Relaxed surfaces of Ca10As2S7 (P21/c)

Miller indices refer to the conventional cell with roughly a = 7.0 Å, b = 34.1 Å, c = 8.2 Å, beta = 106.8°. A slab's termination, or an adsorbate's site, needn't be the most stable one. Unless it was free, the lattice is the bulk crystal's, which may come from another functional.

A (10-1) slab (16 As, 80 Ca and 56 S atoms), relaxed in r2SCAN with the first 84 atoms held:
152
Lattice="9.0969 0 0 0 34.0842 0 0 0 29.8506" pbc="T T F"
Ca 8.182 5.109 11.789
Ca 8.209 11.92 11.769
S 8.209 21.299 11.768
S 8.167 29.793 11.773
S 5.484 12.751 12.047
Ca 5.469 22.151 12.031
S 5.443 4.257 12.052
Ca 5.442 28.963 12.051
Ca 2.715 3.409 12.305
Ca 2.707 13.592 12.299
S 2.771 23.051 12.353
As 2.776 27.933 12.364
S 0 2.555 12.58
S 9.085 14.49 12.594
Ca 9.082 23.788 12.564
Ca 9.083 27.327 12.601
Ca 6.37 1.702 12.868
Ca 6.37 15.343 12.868
S 3.638 0.859 13.142
S 3.64 16.173 13.139
As 6.675 25.598 13.141
Ca 3.816 25.485 13.294
Ca 0.913 0 13.418
Ca 0.913 17.042 13.418
Ca 7.108 8.6 13.541
As 4.249 8.486 13.695
S 7.284 17.911 13.696
S 7.286 33.225 13.693
Ca 4.554 18.741 13.967
Ca 4.554 32.382 13.967
Ca 1.841 6.758 14.234
S 1.839 19.594 14.241
Ca 1.842 10.296 14.271
S 1.827 31.53 14.255
As 8.148 6.151 14.471
S 8.153 11.033 14.482
Ca 8.216 20.492 14.536
Ca 8.209 30.675 14.53
Ca 5.482 5.122 14.784
Ca 5.455 11.934 14.804
S 5.44 21.333 14.788
S 5.481 29.828 14.784
Ca 2.741 28.976 15.047
S 2.756 4.291 15.063
S 2.715 12.785 15.067
Ca 2.715 22.164 15.066
Ca 9.077 3.45 15.315
Ca 9.084 13.633 15.32
As 0.048 23.193 15.379
S 0.043 28.075 15.368
S 6.357 2.552 15.609
S 6.369 14.488 15.595
Ca 6.356 23.8 15.617
Ca 6.354 27.338 15.58
Ca 3.642 1.699 15.883
Ca 3.642 15.34 15.884
S 0.912 0.869 16.155
S 0.911 16.183 16.157
As 3.947 25.528 16.156
Ca 1.088 25.642 16.31
Ca 7.283 0 16.433
Ca 7.283 17.042 16.433
Ca 4.38 8.443 16.556
As 1.521 8.556 16.71
S 4.558 17.901 16.709
S 4.556 33.215 16.711
Ca 1.827 18.744 16.982
Ca 1.826 32.385 16.983
Ca 8.21 10.284 17.249
Ca 8.211 6.746 17.286
S 8.196 19.597 17.27
S 8.208 31.532 17.257
S 5.426 6.009 17.498
As 5.42 10.891 17.487
Ca 5.481 20.451 17.546
Ca 5.489 30.634 17.551
Ca 2.727 5.109 17.819
Ca 2.754 11.92 17.8
S 2.753 21.299 17.799
S 2.712 29.793 17.803
S 9.084 4.257 18.082
S 0.029 12.751 18.078
Ca 0.014 22.151 18.062
Ca 9.084 28.963 18.082
Ca 3.349 8.586 7.463
As 0.532 8.68 7.628
As 4.506 6.128 8.276
Ca 7.332 6.76 8.289
Ca 7.292 10.329 8.354
S 4.519 11.006 8.36
Ca 1.873 5.058 8.832
Ca 1.784 11.893 8.821
S 8.147 12.823 9.027
S 8.236 4.285 9.065
Ca 5.445 3.449 9.351
Ca 5.423 13.625 9.391
S 2.726 2.522 9.604
S 2.722 14.494 9.556
Ca 0.004 1.693 9.954
Ca 0.003 15.331 9.958
S 6.373 0.857 10.136
S 6.359 16.199 10.135
Ca 3.645 -0.003 10.5
Ca 0.749 8.461 10.493
Ca 3.637 17.017 10.499
As 6.975 8.557 10.694
S 0.92 17.916 10.689
S 0.913 33.204 10.699
Ca 7.282 32.391 11.045
Ca 7.289 18.714 11.051
Ca 4.564 6.743 11.187
Ca 4.558 10.274 11.195
S 4.567 19.637 11.224
S 4.568 31.524 11.241
S 1.794 6.014 11.461
As 1.783 10.904 11.467
Ca 1.848 20.431 11.611
Ca 1.841 30.637 11.591
Ca 6.348 3.389 18.24
Ca 6.355 13.595 18.259
S 6.402 23.056 18.39
As 6.414 27.946 18.384
S 3.629 2.595 18.626
S 3.628 14.482 18.61
Ca 3.632 23.785 18.664
Ca 3.638 27.316 18.656
Ca 0.908 1.672 18.799
Ca 0.914 15.349 18.805
S 7.276 0.874 19.162
S 7.283 16.162 19.151
As 1.222 25.599 19.157
Ca 4.551 17.039 19.351
Ca 7.447 25.503 19.357
Ca 4.559 34.059 19.351
S 1.823 17.899 19.714
S 1.837 33.241 19.715
Ca 8.192 18.735 19.896
Ca 8.194 32.373 19.893
S 5.47 19.564 20.246
S 5.474 31.536 20.294
Ca 2.751 20.491 20.5
Ca 2.773 30.668 20.459
S 9.057 21.327 20.786
S 0.049 29.865 20.823
Ca 6.323 22.1 21.019
Ca 6.412 28.936 21.03
Ca 0.904 27.371 21.496
S 3.677 28.048 21.491
As 3.69 23.17 21.574
Ca 0.865 23.802 21.561
As 7.664 25.722 22.222
Ca 4.847 25.628 22.387

A (11-1) slab (16 As, 80 Ca and 56 S atoms), relaxed in r2SCAN with the first 86 atoms held:
152
Lattice="9.0969 0 0 -3.6413 34.6136 0 0 0 30.5752" pbc="T T F"
Ca 1.801 27.576 11.841
Ca 1.802 13.618 12.133
S 3.653 19.676 12.109
As -0.608 25.78 12.071
Ca 5.631 25.642 12.203
Ca 6.194 8.292 12.445
As 3.336 8.377 12.617
S -0.913 14.412 12.552
Ca 0.934 20.509 12.555
S 7.24 5.732 12.948
Ca 0.929 6.494 12.868
S -1.843 21.294 12.95
Ca 5.456 15.201 12.985
Ca 4.541 4.789 13.108
S 1.802 3.904 13.219
Ca 8.171 3.026 13.321
S 5.456 2.136 13.443
Ca 0.927 9.985 13.449
S 2.725 15.983 13.401
Ca 4.529 22.063 13.369
Ca 2.728 1.247 13.578
S -0.003 0.369 13.7
As 7.235 10.541 13.788
Ca 0 16.781 13.822
Ca 2.728 34.088 13.822
As 1.862 23.022 13.856
S 0.003 33.194 13.944
Ca -2.728 32.316 14.067
S 6.372 17.579 14.243
Ca -0.927 23.578 14.196
S 3.641 31.427 14.202
Ca 4.568 11.5 14.276
Ca 0.926 30.537 14.324
S -1.802 29.659 14.426
Ca 4.556 28.774 14.536
S 1.843 12.269 14.694
Ca 3.641 18.362 14.66
S 1.857 27.831 14.696
Ca -0.929 27.069 14.776
As 5.761 25.186 15.028
Ca -0.934 13.054 15.089
S 0.913 19.151 15.092
Ca 2.903 25.271 15.199
Ca 3.466 7.921 15.442
S 5.444 13.887 15.536
Ca -1.802 19.945 15.512
As 0.608 7.782 15.574
Ca 7.296 5.987 15.803
As 4.507 5.348 15.931
S 4.567 20.735 15.909
Ca 2.729 14.679 15.954
Ca 1.84 4.28 16.06
S 8.212 3.414 16.19
Ca 5.435 2.541 16.292
Ca 1.828 21.528 16.316
S 2.716 1.606 16.425
S -0.001 15.449 16.366
Ca 0.001 0.718 16.546
Ca 7.298 9.465 16.456
S 2.726 34.467 16.669
S 4.512 10.154 16.793
Ca 6.369 16.256 16.791
S -0.871 22.359 16.79
Ca 0 33.563 16.791
S -2.726 32.658 16.914
Ca 3.641 31.794 17.037
Ca 5.44 23.047 17.127
S 3.643 17.064 17.217
S 0.926 30.906 17.158
Ca 1.813 10.984 17.267
Ca -1.794 29.971 17.291
S 4.526 29.099 17.393
Ca 1.801 28.232 17.523
Ca 0.913 17.833 17.629
S -0.926 11.777 17.674
As -0.866 27.164 17.652
Ca 5.442 26.525 17.78
S -1.802 18.625 18.047
As 3.034 24.73 18.009
Ca 5.443 12.567 18.071
Ca 0.175 24.591 18.141
Ca 0.739 7.241 18.384
S 2.728 13.361 18.491
Ca 4.575 19.458 18.494
As 6.977 7.326 18.555
Ca 4.57 5.443 18.807
Ca 5.933 11.015 7.664
As 3.33 11.732 7.796
Ca 0.891 12.788 8.548
S 7.225 13.259 8.73
Ca 4.444 14.106 9.226
Ca -0.064 8.87 9.498
As 6.176 8.901 9.608
S 1.751 15.062 9.689
As 0.918 6.305 9.881
Ca 3.699 6.983 9.937
Ca -0.973 15.741 10.138
Ca 7.354 5.225 10.19
S 4.623 4.44 10.285
Ca 1.821 3.528 10.428
Ca 3.582 10.546 10.435
S 8.191 2.601 10.517
S 5.433 16.515 10.454
Ca 5.471 1.713 10.707
S 2.741 0.874 10.751
S 0.823 11.173 10.858
Ca 2.718 17.325 10.963
S 2.731 33.685 11.002
Ca -3.633 34.548 10.951
Ca -0.012 32.791 11.192
Ca 7.221 11.971 11.283
S -0.022 18.13 11.309
S -2.711 31.919 11.26
Ca 3.671 30.975 11.413
S 0.878 30.166 11.511
Ca -1.796 29.106 11.638
As 4.558 28.181 11.655
S 4.501 12.816 11.754
Ca 6.365 18.884 11.779
Ca -0.011 14.158 18.798
Ca 8.141 3.864 18.932
S 1.823 20.263 18.91
S 1.786 4.757 18.956
Ca 2.71 2.009 19.159
S 5.464 2.882 19.199
S 6.373 14.915 19.345
Ca -0.901 20.99 19.28
Ca 6.376 0.246 19.402
S -0.007 1.174 19.384
Ca 3.647 15.722 19.625
Ca -2.734 33.115 19.637
S -0.008 33.982 19.637
As 5.592 22.059 19.894
Ca 0.908 31.351 19.88
S 3.637 32.199 19.887
Ca 4.553 29.584 20.14
S 0.911 16.493 20.169
Ca 2.79 22.534 20.176
S -1.834 30.459 20.155
Ca -0.919 27.896 20.381
S 1.823 28.667 20.411
Ca -1.79 17.283 20.468
Ca 2.709 26.124 20.578
S 5.444 26.864 20.749
S 4.576 17.996 20.975
Ca -2.475 24.427 20.98
As 0.36 24.19 21.121
Ca 1.864 18.832 21.314
S -0.882 19.698 21.929
Ca 5.418 20.289 22.086
S 2.849 21.066 22.683
Ca 0.395 21.918 22.846

A (12-1) slab (16 As, 80 Ca and 56 S atoms), relaxed in r2SCAN with the first 72 atoms held:
152
Lattice="9.0969 0 0 1.8143 36.1554 0 0 0 28.4158" pbc="T T F"
Ca 5.455 21.511 11.836
As 3.677 26.24 11.809
S 7.258 16.953 11.965
Ca 9.112 12.44 12.146
Ca 9.984 26.732 12.235
S 2.728 22.218 12.392
Ca 4.543 17.665 12.507
S 6.326 13.064 12.592
Ca 9.11 22.932 12.936
S 1.813 18.357 13.04
Ca 3.628 13.805 13.195
As 7.576 28.182 13.32
Ca 9.983 30.081 13.38
S 3.671 30.846 13.427
Ca 6.37 31.802 13.424
S 6.382 23.647 13.458
Ca 4.717 28.238 13.503
S 9.109 32.693 13.46
Ca 2.74 33.576 13.504
S 5.455 34.474 13.53
Ca 8.183 35.373 13.543
S 9.1 0.104 13.566
Ca 2.728 1.006 13.593
S 5.453 1.908 13.619
Ca 8.184 2.794 13.642
Ca 8.183 19.084 13.593
S 1.815 3.694 13.655
Ca 4.529 4.591 13.681
S 7.257 5.474 13.725
Ca 2.553 9.93 13.682
S 0.888 14.521 13.727
Ca 0.9 6.365 13.761
S 3.599 7.321 13.758
Ca 6.384 8.087 13.805
As 8.791 9.986 13.866
Ca 3.642 24.362 13.99
S 5.457 19.81 14.145
Ca 7.257 15.235 14.249
S 10.04 25.104 14.593
Ca 2.727 20.502 14.678
S 4.542 15.949 14.793
Ca 6.383 11.435 14.95
Ca 7.255 25.728 15.039
S 9.109 21.215 15.22
Ca 1.815 16.656 15.349
As 3.593 11.928 15.377
Ca 6.389 21.963 15.798
S 8.18 17.36 15.889
Ca 0.927 12.794 16.015
As 4.848 27.242 16.186
As 10.046 29.702 16.233
S 3.613 22.672 16.316
Ca 1.989 27.084 16.293
Ca 7.256 29.051 16.254
Ca 3.615 30.777 16.281
S 6.34 31.653 16.295
Ca 9.117 32.53 16.338
Ca 0 0 16.435
Ca 5.456 18.078 16.435
S 2.74 33.475 16.36
Ca 5.455 34.37 16.387
S 8.185 35.243 16.408
S 2.726 0.912 16.463
Ca 5.456 1.785 16.484
S 8.171 2.681 16.51
Ca 1.794 3.625 16.532
S 4.571 4.503 16.575
Ca 7.296 5.378 16.59
As 0.866 6.453 16.638
Ca 3.655 7.104 16.616
Ca 8.922 9.072 16.577
S 7.299 13.484 16.554
Ca 8.637 16.006 7.754
S 6.138 16.72 8.106
Ca 3.634 17.386 8.832
S 9.992 17.994 9.021
Ca 2.406 13.189 9.395
As 8.878 13.934 9.522
Ca 7.206 18.683 9.802
S 4.473 19.501 10.231
Ca 6.344 14.895 10.414
Ca 2.399 24.232 10.436
Ca 7.627 29.328 10.526
As 6.361 31.762 10.457
As 10.349 29.464 10.61
Ca 3.578 31.099 10.622
S 2.73 1.078 10.73
S 3.576 15.408 10.722
S 8.915 24.702 10.73
Ca 9.109 32.746 10.653
S 2.69 33.702 10.664
Ca 5.468 34.538 10.715
S 8.199 35.462 10.699
Ca 9.089 0.191 10.797
Ca 5.463 1.945 10.849
S 8.196 2.883 10.775
S 4.547 4.613 10.828
As 6.355 8.348 10.75
Ca 1.826 3.724 10.9
Ca 7.273 5.534 10.924
S 0.975 6.468 10.894
Ca 1.718 19.986 10.895
Ca 3.702 7.221 10.976
Ca 9.108 8.995 11.033
As 2.529 10.96 10.976
Ca 5.386 10.889 11.078
S 8.156 20.782 11.281
Ca 0.847 16.141 11.414
Ca 6.493 25.689 11.606
As 6.028 8.814 16.638
S 2.745 18.869 16.928
Ca 10.023 23.304 16.872
Ca 4.537 14.226 16.984
S 1.869 15.006 17.541
As 7.396 24.34 17.512
Ca 9.156 19.442 17.651
Ca 4.581 24.705 17.93
Ca 3.466 10.163 17.992
S 6.438 20.23 18.028
S 0.97 10.91 18.05
Ca 8.25 15.593 18.088
S 5.468 16.243 18.56
Ca 3.688 20.805 18.879
Ca 4.52 28.184 18.974
Ca 8.411 26.425 19.081
Ca 10.01 29.924 19.059
Ca 6.378 31.676 19.093
Ca 2.728 33.462 19.127
Ca 2.753 0.853 19.229
As 2.146 26.306 19.164
S 7.254 28.876 19.199
S 3.646 30.716 19.177
S 9.088 32.5 19.227
Ca 8.19 35.244 19.177
S 5.468 1.727 19.348
Ca 8.189 2.637 19.283
Ca 6.245 7.833 19.32
Ca 2.708 17.126 19.254
S 10.028 21.886 19.288
S 5.46 34.275 19.251
S 1.817 36.07 19.299
S 1.832 3.441 19.419
Ca 4.527 4.519 19.376
Ca 1.04 6.085 19.422
S 7.33 5.325 19.497
Ca 7.265 22.326 19.508
As 3.565 7.411 19.582
S 9.045 17.672 19.709
Ca 6.377 18.206 20.109
S 4.759 23.144 20.205
Ca 2.285 23.802 20.598
S 3.957 18.989 20.783
